Relaxed structures: Fm-3m VN(100) on P-3m1 SrMg2Sb2(0001)

12 cells of VN(100) on 5 of SrMg2Sb2(0001), with [001] along [1-100]; the film is strained by −0.4% and −4.2% in the plane and +1.6% along its normal. The learned potential PET-MAD placed the film on the substrate, for up to three pairs of terminations. DFT then relaxed up to 6 Å on each side of the interface, with the rest of the substrate held and the rest of the film rigid, and the same atoms of each slab alone.

The interface (30 Mg, 72 N, 30 Sb, 15 Sr and 72 V atoms), relaxed in r2SCAN+rVV10:
219
Lattice="0 8.1642 0 -11.784 -4.0821 0 0 0 48" pbc="T T F"
Mg -9.431 -2.717 6.978
Mg -7.074 1.365 6.978
Mg -2.361 1.365 6.978
Mg -4.717 5.447 6.978
Mg -0.004 5.447 6.978
Sb -7.072 -1.358 7.533
Sb -9.429 2.724 7.533
Sb -4.715 2.724 7.533
Sb -0.002 2.724 7.533
Sb -2.359 6.806 7.533
Sr -11.782 -4.08 9.64
Sr -9.425 0.002 9.64
Sr -4.711 0.002 9.64
Sr -7.068 4.084 9.64
Sr -2.354 4.084 9.64
Sb -9.427 -2.721 11.63
Sb -7.07 1.361 11.63
Sb -2.357 1.361 11.63
Sb -4.714 5.443 11.63
Sb 0 5.443 11.63
Mg -7.07 -1.361 12.527
Mg -9.427 2.721 12.527
Mg -4.714 2.721 12.527
Mg 0 2.721 12.527
Mg -2.357 6.804 12.527
Mg -9.427 -2.721 14.531
Mg -7.07 1.361 14.531
Mg -2.357 1.361 14.531
Mg -4.714 5.443 14.531
Mg 0 5.443 14.531
Sb -7.07 -1.361 15.427
Sb -9.427 2.721 15.427
Sb -4.714 2.721 15.427
Sb 0 2.721 15.427
Sb -2.357 6.804 15.427
Sr -9.427 0 17.441
Sr -4.714 0 17.441
Sr 0 0 17.441
Sr -7.07 4.082 17.441
Sr -2.357 4.082 17.441
Sb -9.427 -2.721 19.455
Sb -7.07 1.361 19.455
Sb -2.357 1.361 19.455
Sb -4.714 5.443 19.455
Sb 0 5.443 19.455
Mg -7.07 -1.361 20.351
Mg -9.427 2.721 20.351
Mg -4.714 2.721 20.351
Mg 0 2.721 20.351
Mg -2.357 6.804 20.351
Mg -9.427 -2.721 22.355
Mg -7.07 1.361 22.355
Mg -2.357 1.361 22.355
Mg -4.714 5.443 22.355
Mg 0 5.443 22.355
Sb -7.07 -1.361 23.252
Sb -9.427 2.721 23.252
Sb -4.714 2.721 23.252
Sb 0 2.721 23.252
Sb -2.357 6.804 23.252
Sr -7.081 4.058 25.249
Sr -2.347 4.057 25.249
Sr -9.417 0.015 25.28
Sr -0.012 0.014 25.28
Sr -4.714 0.074 25.26
Sb -4.712 5.545 27.072
Sb -9.342 -2.73 27.254
Sb -0.086 5.437 27.256
Sb -7.118 1.357 27.486
Sb -2.318 1.352 27.483
Mg -4.716 2.968 28.03
Mg -6.976 -1.455 28.142
Mg -11.591 -1.332 28.127
Mg -9.628 2.75 28.14
Mg -2.448 6.705 28.151
N -6.705 -1.966 30.226
N -10.685 -1.903 30.248
N -4.703 4.046 30.223
N -2.698 6.194 30.237
N -10.498 2.173 30.255
N -8.631 -0.004 30.357
N -4.701 0.029 30.424
N -0.76 0.004 30.361
N -8.637 4.074 30.365
N -0.764 4.078 30.368
V -8.745 -2.07 30.519
N -2.763 2.148 30.49
N -6.641 2.151 30.486
V -4.707 6.05 30.494
V -0.651 6.085 30.519
V -10.571 0.181 30.624
V -6.683 0.19 30.593
V -2.716 0.193 30.593
V -8.564 1.98 30.635
V -0.83 1.996 30.645
V -6.693 4.194 30.626
V -2.719 4.184 30.626
V -10.598 4.282 30.621
V -4.704 2.05 30.725
V -6.643 -2.124 32.303
V -2.748 6.029 32.301
V -10.579 -2.102 32.375
V -8.597 0.086 32.423
V -0.814 0.082 32.422
V -10.617 1.972 32.372
V -8.599 4.201 32.419
V -4.693 4.221 32.392
V -0.793 4.21 32.428
N -8.612 -1.969 32.528
V -4.693 0.11 32.462
V -6.654 1.922 32.5
V -2.748 1.918 32.499
N -4.694 6.205 32.516
N -0.787 6.201 32.539
N -6.648 -0.074 32.589
N -2.75 -0.08 32.592
N -10.589 -0.035 32.567
N -8.638 2.115 32.587
N -4.701 2.143 32.642
N -0.767 2.11 32.588
N -6.648 4.047 32.584
N -2.746 4.037 32.588
N -10.598 4.054 32.559
N -10.577 -2.088 34.568
N -6.661 -2.064 34.574
N -8.631 0.083 34.596
N -4.705 0.108 34.617
N -0.778 0.08 34.6
N -10.596 1.995 34.569
N -6.666 2.021 34.626
N -2.719 2.012 34.627
N -8.628 4.172 34.587
N -4.708 4.205 34.56
N -0.78 4.167 34.589
N -2.728 6.089 34.574
V -8.63 -1.906 34.741
V -10.597 -0.1 34.745
V -6.66 -0.082 34.732
V -2.753 -0.098 34.737
V -8.649 2.188 34.741
V -0.74 2.182 34.743
V -10.588 3.984 34.746
V -6.656 4.027 34.738
V -2.76 4.021 34.737
V -4.693 6.276 34.746
V -0.759 6.254 34.742
V -4.687 2.232 34.751
V -10.594 -2.028 36.7
N -8.63 -2.028 36.7
V -6.666 -2.028 36.7
N -10.594 0.013 36.7
V -8.63 0.013 36.7
N -6.666 0.013 36.7
V -4.702 0.013 36.7
N -2.738 0.013 36.7
V -0.774 0.013 36.7
V -10.594 2.054 36.7
N -8.63 2.054 36.7
V -6.666 2.054 36.7
N -4.702 2.054 36.7
V -2.738 2.054 36.7
N -0.774 2.054 36.7
N -10.594 4.095 36.7
V -8.63 4.095 36.7
N -6.666 4.095 36.7
V -4.702 4.095 36.7
N -2.738 4.095 36.7
V -0.774 4.095 36.7
N -4.702 6.136 36.7
V -2.738 6.136 36.7
N -0.774 6.136 36.7
N -10.592 -2.032 38.751
N -6.664 -2.032 38.751
N -8.628 0.009 38.751
N -4.7 0.009 38.751
N -0.772 0.009 38.751
N -10.592 2.05 38.751
N -6.664 2.05 38.751
N -2.736 2.05 38.751
N -8.628 4.091 38.751
N -4.7 4.091 38.751
N -0.772 4.091 38.751
N -2.736 6.132 38.751
V -8.629 -2.033 38.902
V -10.593 0.009 38.902
V -6.665 0.009 38.902
V -2.737 0.009 38.902
V -8.629 2.05 38.902
V -4.701 2.05 38.902
V -0.773 2.05 38.902
V -10.593 4.091 38.902
V -6.665 4.091 38.902
V -2.737 4.091 38.902
V -4.701 6.132 38.902
V -0.773 6.132 38.902
V -10.595 -2.026 40.704
V -6.667 -2.026 40.704
V -8.631 0.015 40.704
V -4.703 0.015 40.704
V -0.775 0.015 40.704
V -10.595 2.056 40.704
V -6.667 2.056 40.704
V -2.739 2.056 40.704
V -8.631 4.097 40.704
V -4.703 4.097 40.704
V -0.775 4.097 40.704
V -2.739 6.138 40.704
N -8.628 -2.024 40.981
N -10.592 0.017 40.981
N -6.664 0.017 40.981
N -2.736 0.017 40.981
N -8.628 2.058 40.981
N -4.7 2.058 40.981
N -0.772 2.058 40.981
N -10.592 4.099 40.981
N -6.664 4.099 40.981
N -2.736 4.099 40.981
N -4.7 6.14 40.981
N -0.772 6.14 40.981

The strained slab of Fm-3m VN(100) alone (72 N and 72 V atoms), relaxed in r2SCAN+rVV10:
144
Lattice="0 8.1642 0 -11.784 -4.0821 0 0 0 24" pbc="T T F"
N -0.805 0.517 6.65
N -2.771 6.665 6.65
N -10.627 -1.499 6.65
N -6.699 -1.499 6.652
N -8.661 0.517 6.65
N -4.733 0.518 6.653
N -10.627 2.583 6.652
N -6.699 2.583 6.65
N -2.771 2.583 6.653
N -8.662 4.6 6.654
N -4.733 4.599 6.651
N -0.805 4.6 6.654
V -10.626 -3.518 6.955
V -8.662 -1.542 6.953
V -4.734 -1.545 6.953
V -10.626 0.562 6.955
V -6.698 0.564 6.955
V -2.77 0.561 6.955
V -8.662 2.537 6.953
V -4.734 2.54 6.953
V -0.806 2.537 6.953
V -6.698 4.644 6.955
V -2.77 4.647 6.955
V -0.806 6.622 6.953
V -10.633 -1.632 8.758
V -6.705 -1.632 8.759
V -8.656 0.642 8.76
V -4.728 0.642 8.761
V -0.801 0.642 8.759
V -10.633 2.45 8.759
V -6.705 2.45 8.758
V -2.778 2.45 8.759
V -8.656 4.724 8.762
V -4.729 4.724 8.76
V -0.8 4.724 8.761
V -2.777 6.532 8.758
N -10.623 -3.634 8.899
N -8.666 -1.438 8.898
N -4.738 -1.438 8.898
N -10.623 0.448 8.899
N -6.695 0.448 8.899
N -2.767 0.448 8.899
N -8.666 2.644 8.898
N -4.739 2.645 8.898
N -0.811 2.644 8.898
N -6.695 4.53 8.899
N -2.767 4.531 8.899
N -0.811 6.727 8.898
N -10.622 -1.58 10.913
N -6.694 -1.58 10.913
N -8.667 0.594 10.911
N -4.739 0.595 10.911
N -0.812 0.595 10.911
N -10.622 2.502 10.913
N -6.694 2.502 10.913
N -2.766 2.502 10.913
N -8.667 4.676 10.912
N -4.739 4.677 10.911
N -0.811 4.677 10.912
N -2.766 6.584 10.913
V -10.632 -3.671 11.066
V -8.657 -1.394 11.068
V -4.729 -1.394 11.069
V -10.632 0.41 11.066
V -6.704 0.411 11.066
V -2.776 0.411 11.066
V -8.657 2.688 11.068
V -4.729 2.688 11.069
V -0.801 2.688 11.069
V -6.704 4.493 11.066
V -2.776 4.493 11.066
V -0.801 6.771 11.069
N -10.628 -3.563 13.024
V -10.628 -1.522 13.024
N -8.664 -1.522 13.024
V -6.7 -1.522 13.024
N -4.736 -1.522 13.024
N -10.628 0.519 13.024
V -8.664 0.519 13.024
N -6.7 0.519 13.024
V -4.736 0.519 13.024
N -2.772 0.519 13.024
V -0.808 0.519 13.024
V -10.628 2.56 13.024
N -8.664 2.56 13.024
V -6.7 2.56 13.024
N -4.736 2.56 13.024
V -2.772 2.56 13.024
N -0.808 2.56 13.024
V -8.664 4.601 13.024
N -6.7 4.601 13.024
V -4.736 4.601 13.024
N -2.772 4.601 13.024
V -0.808 4.601 13.024
V -2.772 6.642 13.024
N -0.808 6.642 13.024
N -10.626 -1.526 15.075
N -6.698 -1.526 15.075
N -8.662 0.515 15.075
N -4.734 0.515 15.075
N -0.806 0.515 15.075
N -10.626 2.556 15.075
N -6.698 2.556 15.075
N -2.77 2.556 15.075
N -8.662 4.597 15.075
N -4.734 4.597 15.075
N -0.806 4.597 15.075
N -2.77 6.638 15.075
V -10.626 -3.567 15.227
V -8.662 -1.526 15.227
V -4.734 -1.526 15.227
V -10.626 0.515 15.227
V -6.698 0.515 15.227
V -2.77 0.515 15.227
V -8.662 2.556 15.227
V -4.734 2.556 15.227
V -0.806 2.556 15.227
V -6.698 4.597 15.227
V -2.77 4.597 15.227
V -0.806 6.638 15.227
V -10.628 -1.52 17.029
V -6.701 -1.52 17.029
V -8.665 0.521 17.029
V -4.737 0.521 17.029
V -0.809 0.521 17.029
V -10.628 2.562 17.029
V -6.701 2.562 17.029
V -2.772 2.562 17.029
V -8.665 4.603 17.029
V -4.737 4.603 17.029
V -0.809 4.603 17.029
V -2.772 6.644 17.029
N -10.626 -3.559 17.305
N -8.662 -1.518 17.305
N -4.734 -1.518 17.305
N -10.626 0.523 17.305
N -6.698 0.523 17.305
N -2.77 0.523 17.305
N -8.662 2.564 17.305
N -4.734 2.564 17.305
N -0.806 2.564 17.305
N -6.698 4.605 17.305
N -2.77 4.605 17.305
N -0.806 6.646 17.305
